Relaxed point defects in Hf3ZrN2 (C2/m)

Each is one defect in a periodic cell, named by the atoms that it adds and removes. Nearby atoms may have rearranged, and its site needn't be the most stable one. Unless it was free, the lattice is the bulk crystal's, which may come from another functional.

One interstitial H atom (HHf18N12Zr6), relaxed in r2SCAN with the lattice free:
37
Lattice="-5.9187 -4.871 0.0016 0.5386 4.871 9.8353 1.0771 19.4841 19.6707" pbc="T T T"
Zr -5.662 -3.251 2.234
N -4.975 -1.627 3.734
Hf -1.065 3.244 4.728
Hf -4.299 -0.004 5.114
N -0.415 4.869 6.105
Hf -2.412 1.619 7.167
Zr 0.283 6.493 7.595
N -1.767 3.244 8.629
N -1.766 6.502 8.604
Hf -3.776 3.244 9.616
Hf -1.095 4.899 10.007
Hf -1.088 8.115 10.024
N -3.066 4.856 11.047
Zr -5.124 4.867 12.069
Hf -2.419 6.485 12.489
Hf -2.419 9.744 12.489
N -4.42 6.497 13.558
Hf -0.536 11.364 14.559
Hf -3.756 8.115 14.951
N 0.126 12.986 15.937
Hf -1.874 9.74 17.002
Hf -1.875 12.986 17.008
Zr 0.821 14.607 17.43
N -1.228 14.599 18.44
Hf -3.219 11.364 19.465
Hf -3.219 14.608 19.465
Hf -0.557 16.201 19.842
N -2.534 12.986 20.896
N -2.527 16.245 20.882
H -0.399 17.857 21.008
Zr -4.56 12.986 21.917
Hf -1.924 17.857 22.347
N -3.882 14.603 23.393
Hf 0.002 19.479 24.395
Hf -3.222 16.233 24.785
N 0.662 21.103 25.776
Zr 1.36 22.728 27.272

One Hf vacancy (Hf29N20Zr10, net moment 2 μB), relaxed in r2SCAN:
59
Lattice="-5.9029 8.107 -0.0008 -5.9029 -8.107 -0.0008 -5.3619 0 9.8599" pbc="T T T"
Hf -7.509 -4.864 0.187
Hf -7.599 -1.564 0.182
Hf -1.679 0 0.193
Hf -7.599 1.564 0.182
Hf -7.509 4.864 0.187
N -3.607 -3.246 1.221
N -3.607 0 1.206
N -3.607 3.246 1.221
N -9.477 -1.72 1.298
N -9.477 1.72 1.298
Zr -11.528 -1.656 2.233
Zr -5.675 0 2.235
Zr -11.528 1.656 2.233
Zr -5.645 -3.234 2.263
Zr -5.645 3.234 2.263
Hf -8.891 0 2.573
Hf -8.831 -3.277 2.704
Hf -2.956 -1.615 2.669
Hf -2.956 1.615 2.669
Hf -8.831 3.277 2.704
N -10.855 -3.251 3.73
N -4.957 -1.618 3.729
N -10.841 0 3.675
N -4.957 1.618 3.729
N -10.855 3.251 3.73
Hf -6.977 -4.861 4.742
Hf -6.986 -1.619 4.738
Hf -12.865 0 4.71
Hf -6.986 1.619 4.738
Hf -6.977 4.861 4.742
Hf -10.184 -4.875 5.129
Hf -10.183 -1.618 5.111
Hf -4.292 0 5.119
Hf -10.183 1.618 5.111
Hf -10.184 4.875 5.129
N -6.314 -3.233 6.14
N -12.209 -1.622 6.124
N -6.315 0 6.121
N -12.209 1.622 6.124
N -6.314 3.233 6.14
Hf -8.327 -3.251 7.2
Hf -14.175 -1.585 7.172
Hf -8.302 0 7.197
Hf -14.175 1.585 7.172
Hf -8.327 3.251 7.2
Zr -11.525 -3.254 7.619
Zr -5.649 -1.631 7.588
Zr -11.467 0 7.583
Zr -5.649 1.631 7.588
Zr -11.525 3.254 7.619
N -13.601 -3.193 8.646
N -7.679 -1.633 8.648
N -13.466 0 8.563
N -7.679 1.633 8.648
N -13.601 3.193 8.646
Hf -9.646 -4.859 9.717
Hf -9.661 -1.637 9.664
Hf -9.661 1.637 9.664
Hf -9.646 4.859 9.717

One Zr vacancy (Hf30N20Zr9, net moment 0.2 μB), relaxed in r2SCAN:
59
Lattice="-5.9029 8.107 -0.0008 -5.9029 -8.107 -0.0008 -5.3619 0 9.8599" pbc="T T T"
Hf -7.505 -4.85 0.186
Hf -7.543 -1.579 0.2
Hf -1.639 0 0.186
Hf -7.543 1.579 0.2
Hf -7.505 4.85 0.186
N -3.603 -3.235 1.207
N -9.509 -1.623 1.219
N -3.606 0 1.228
N -9.509 1.623 1.219
N -3.603 3.235 1.207
Zr -5.654 -3.229 2.244
Zr -11.557 -1.618 2.249
Zr -11.557 1.618 2.249
Zr -5.654 3.229 2.244
Zr -5.64 0 2.267
Hf -8.862 -3.24 2.654
Hf -2.95 -1.619 2.662
Hf -8.871 0 2.689
Hf -2.95 1.619 2.662
Hf -8.862 3.24 2.654
N -10.86 -3.248 3.726
N -4.95 -1.622 3.736
N -4.95 1.622 3.736
N -10.86 3.248 3.726
N -10.863 0 3.805
Hf -7.01 -4.83 4.7
Hf -6.983 -1.617 4.734
Hf -6.983 1.617 4.734
Hf -7.01 4.83 4.7
Hf -12.848 0 4.816
Hf -10.195 -4.871 5.117
Hf -10.21 -1.67 5.129
Hf -4.268 0 5.141
Hf -10.21 1.67 5.129
Hf -10.195 4.871 5.117
N -6.306 -3.253 6.134
N -12.249 -1.699 6.05
N -6.316 0 6.148
N -12.249 1.699 6.05
N -6.306 3.253 6.134
Hf -8.314 -3.254 7.202
Hf -14.154 -1.569 7.196
Hf -8.245 0 7.2
Hf -14.154 1.569 7.196
Hf -8.314 3.254 7.202
Zr -11.518 -3.216 7.557
Zr -5.605 -1.642 7.611
Zr -5.605 1.642 7.611
Zr -11.518 3.216 7.557
N -13.532 -3.192 8.624
N -7.648 -1.639 8.63
N -7.648 1.639 8.63
N -13.532 3.192 8.624
N -13.654 0 8.685
Hf -9.641 -4.861 9.648
Hf -9.641 4.861 9.648
Hf -9.621 -1.644 9.685
Hf -15.591 0 9.683
Hf -9.621 1.644 9.685
